Relaxed crystal structures

Be2SeS (R3m), relaxed in HSE06:
{"group": "R3m", "cell": {"a": 3.537, "c": 17.326}, "sites": [["Be", "3a", 0, 0, 0], ["S", "3a", 0, 0, 0.121], ["Be", "3a", 0, 0, 0.4923], ["Se", "3a", 0, 0, 0.621]]}

Be2SeS (P3m1), relaxed in HSE06:
{"group": "P3m1", "cell": {"a": 3.531, "c": 5.809}, "sites": [["Be", "1b", "1/3", "2/3", 0], ["S", "1b", "1/3", "2/3", 0.3621], ["Be", "1c", "2/3", "1/3", 0.4761], ["Se", "1c", "2/3", "1/3", 0.8619]]}

Be2SeS (P63mc), relaxed in HSE06:
{"group": "P6_3mc", "cell": {"a": 3.535, "c": 11.579}, "sites": [["Be", "2a", 0, 0, 0], ["Se", "2a", 0, 0, 0.1926], ["Be", "2b", "1/3", "2/3", 0.2614], ["S", "2b", "1/3", "2/3", 0.4433]]}

Be2SeS (P63mc), relaxed in HSEsol:
{"group": "P6_3mc", "cell": {"a": 3.515, "c": 11.515}, "sites": [["Be", "2a", 0, 0, 0], ["S", "2a", 0, 0, 0.181], ["Be", "2b", "1/3", "2/3", 0.238], ["Se", "2b", "1/3", "2/3", 0.4315]]}

ZnBe3Se4 (P3m1), relaxed in HSE06:
{"group": "P3m1", "cell": {"a": 3.725, "c": 12.344}, "sites": [["Zn", "1b", "1/3", "2/3", 0], ["Se", "1b", "1/3", "2/3", 0.198], ["Be", "1c", "2/3", "1/3", 0.2566], ["Se", "1c", "2/3", "1/3", 0.4378], ["Be", "1b", "1/3", "2/3", 0.497], ["Se", "1b", "1/3", "2/3", 0.6781], ["Be", "1c", "2/3", "1/3", 0.7366], ["Se", "1c", "2/3", "1/3", 0.9166]]}

Be2SeS (Pmn21), relaxed in HSE06:
{"group": "Pmn2_1", "cell": {"a": 3.53, "b": 6.107, "c": 5.809}, "sites": [["Be", "2a", 0, 0.0951, 0], ["Se", "2a", 0, 0.0863, 0.3804], ["Be", "2a", 0, 0.4269, 0.5168], ["S", "2a", 0, 0.4207, 0.885]]}

Be2SeS (Pmc21), relaxed in HSE06:
{"group": "Pmc2_1", "cell": {"a": 3.531, "b": 6.115, "c": 11.588}, "sites": [["Be", "2b", 0.5, 0.8218, 0], ["Se", "2b", 0.5, 0.8302, 0.1897], ["Be", "2a", 0, 0.0106, 0.2489], ["Se", "2a", 0, 1, 0.4387], ["Be", "2a", 0, 0.3437, 0.0047], ["S", "2a", 0, 0.3365, 0.1907], ["Be", "2b", 0.5, 0.4905, 0.2564], ["S", "2b", 0.5, 0.5005, 0.4403]]}
